Relaxed point defects in CaNi4B4 (P42/n)

Each is one defect in a periodic cell, named by the atoms that it adds and removes. Nearby atoms may have rearranged, and its site needn't be the most stable one. Unless it was free, the lattice is the bulk crystal's, which may come from another functional.

One interstitial H atom (B16Ca4HNi16), relaxed in r2SCAN with the lattice free:
37
Lattice="-0.0022 0.0067 -7.5563 -7.0126 -0.0176 18.8888 0.0063 7.0757 18.8847" pbc="T T T"
B -0.298 0.568 -4.339
Ni -1.013 0.69 -2.398
B -0.35 0.58 -0.529
Ni -1.059 0.731 1.316
B -2.974 0.294 1.355
Ni -2.745 0.964 3.247
Ni -0.798 2.622 3.227
B -2.974 0.308 5.12
B -0.633 3.248 5.135
Ni -2.816 0.96 7.024
Ni -0.789 2.547 7.016
Ni -2.553 2.783 8.906
B -0.64 3.304 8.86
B -3.17 2.928 10.803
Ca -5.301 1.745 12.389
Ni -2.556 2.735 12.699
Ca -1.775 5.309 14.256
H -6.548 1.613 14.412
B -3.214 2.923 14.571
B -3.905 4.088 15.657
Ca -5.285 1.744 16.242
Ni -4.479 4.273 17.54
Ca -1.801 5.303 18.041
B -3.9 4.07 19.444
B -6.503 3.999 21.304
Ni -4.486 4.309 21.317
B -4.098 6.675 21.34
Ni -6.286 4.485 23.196
Ni -4.32 6.069 23.208
B -6.478 3.887 25.1
B -4.114 6.688 25.103
Ni -6.239 4.484 26.977
Ni -4.301 6.069 26.987
Ni -6.093 6.266 28.869
B -6.675 6.49 30.788
Ni -6.056 6.158 32.632
B -6.651 6.464 34.526
